Relaxed surfaces of SrCd2Ca3O6 (C2/m)

Miller indices refer to the conventional cell with roughly a = 5.9 Å, b = 10.2 Å, c = 5.9 Å, beta = 109.5°. A slab's termination, or an adsorbate's site, needn't be the most stable one. Unless it was free, the lattice is the bulk crystal's, which may come from another functional.

A (131) slab (15 Ca, 10 Cd, 30 O and 5 Sr atoms), relaxed in r2SCAN:
60
Lattice="7.6203 0 0 3.0108 9.1508 0 0 0 25.1873" pbc="T T F"
Sr 6.837 5.337 7.621
O 0.04 0.022 7.742
Ca 5.329 0.772 7.773
O 3.027 1.516 7.846
O 6.082 2.974 7.817
Ca 3.759 3.784 7.831
O 1.582 4.555 7.814
O 4.501 6.15 7.817
Ca 2.323 6.886 7.799
O 7.647 7.697 7.815
Cd 0.772 2.263 7.896
Cd 5.312 8.427 7.887
O 5.261 0.782 10.148
O 3.777 3.798 10.103
O 9.847 6.799 10.141
Sr 7.604 0.005 10.219
Ca 3.065 1.514 10.194
Cd 6.091 3.056 10.162
Ca 9.109 4.579 10.167
O 6.837 5.333 10.163
Cd 4.556 6.091 10.164
Ca 7.566 7.618 10.169
O 5.362 8.384 10.229
O 0.807 2.346 10.263
Ca 6.841 5.321 12.54
O 7.594 7.618 12.503
Cd 5.317 0.76 12.599
O 3.005 1.454 12.611
Ca 8.348 2.292 12.648
O 6.139 3.015 12.583
Sr 3.784 3.807 12.594
O 9.051 4.599 12.604
O 4.564 6.16 12.576
Cd 9.872 6.854 12.588
Ca 5.29 8.382 12.594
O 10.607 9.146 12.685
O 6.762 5.268 14.925
O 5.342 0.814 15.046
Cd 3.013 1.523 15.024
O 8.352 2.281 15.024
Ca 6.081 3.034 15.02
Cd 9.098 4.558 15.025
Ca 4.504 6.099 14.994
O 2.308 6.831 15.039
Sr 7.585 7.609 14.968
O 5.218 8.38 14.958
Ca 3.014 9.147 15.018
O 3.792 3.815 15.084
Cd 6.797 5.35 17.291
O 4.542 6.098 17.342
Cd 5.268 8.337 17.301
Ca 5.246 0.727 17.388
O 3.068 1.464 17.371
O 5.987 3.058 17.373
Ca 3.81 3.829 17.356
O 9.107 4.64 17.371
Ca 9.86 6.842 17.415
O 7.529 7.592 17.445
O 10.554 9.068 17.373
Sr 8.352 2.277 17.566

A (10-1) slab (15 Ca, 10 Cd, 30 O and 5 Sr atoms), relaxed in r2SCAN:
60
Lattice="6.8138 0 0 0 10.2533 0 0 0 25.1855" pbc="T T F"
Sr 5.09 5.127 7.644
O 3.415 0 7.73
O 6.782 0 7.846
Ca 1.68 1.719 7.778
O 0.042 3.378 7.817
O 3.351 3.354 7.83
O 0.042 6.876 7.817
O 3.351 6.899 7.83
Ca 1.68 8.534 7.778
Cd 5.098 1.671 7.885
Ca 1.701 5.127 7.861
Cd 5.098 8.582 7.885
O 1.649 5.127 10.107
Sr 3.368 0 10.206
Ca 6.794 0 10.196
O 1.619 1.749 10.155
O 5.139 1.74 10.228
Cd 3.391 3.424 10.174
Ca 6.775 3.394 10.171
O 5.099 5.127 10.196
Cd 3.391 6.83 10.174
Ca 6.775 6.859 10.171
O 1.619 8.504 10.155
O 5.139 8.514 10.228
O 6.781 0 12.514
Cd 1.666 1.715 12.593
Ca 5.073 1.736 12.593
O 3.42 3.378 12.58
O 6.725 3.378 12.606
Sr 1.666 5.127 12.593
Ca 5.073 5.127 12.593
O 3.42 6.875 12.58
O 6.725 6.875 12.606
Cd 1.666 8.538 12.593
Ca 5.073 8.517 12.593
O 3.364 0 12.672
Ca 3.351 0 14.989
Sr 6.777 0 14.98
O 1.712 1.749 15.03
O 5.006 1.74 14.958
Ca 3.37 3.394 15.014
Cd 6.754 3.424 15.012
O 5.046 5.127 14.99
Cd 6.754 6.83 15.012
Ca 3.37 6.859 15.014
O 1.712 8.504 15.03
O 5.006 8.514 14.958
O 1.683 5.127 15.079
O 3.363 0 17.34
Cd 5.047 1.671 17.301
Ca 1.631 5.127 17.324
Cd 5.047 8.582 17.301
Ca 1.652 1.719 17.408
O 3.289 3.378 17.369
O 6.795 3.354 17.355
O 3.289 6.876 17.369
O 6.795 6.899 17.355
Ca 1.652 8.534 17.408
O 6.73 0 17.456
Sr 5.055 5.127 17.542
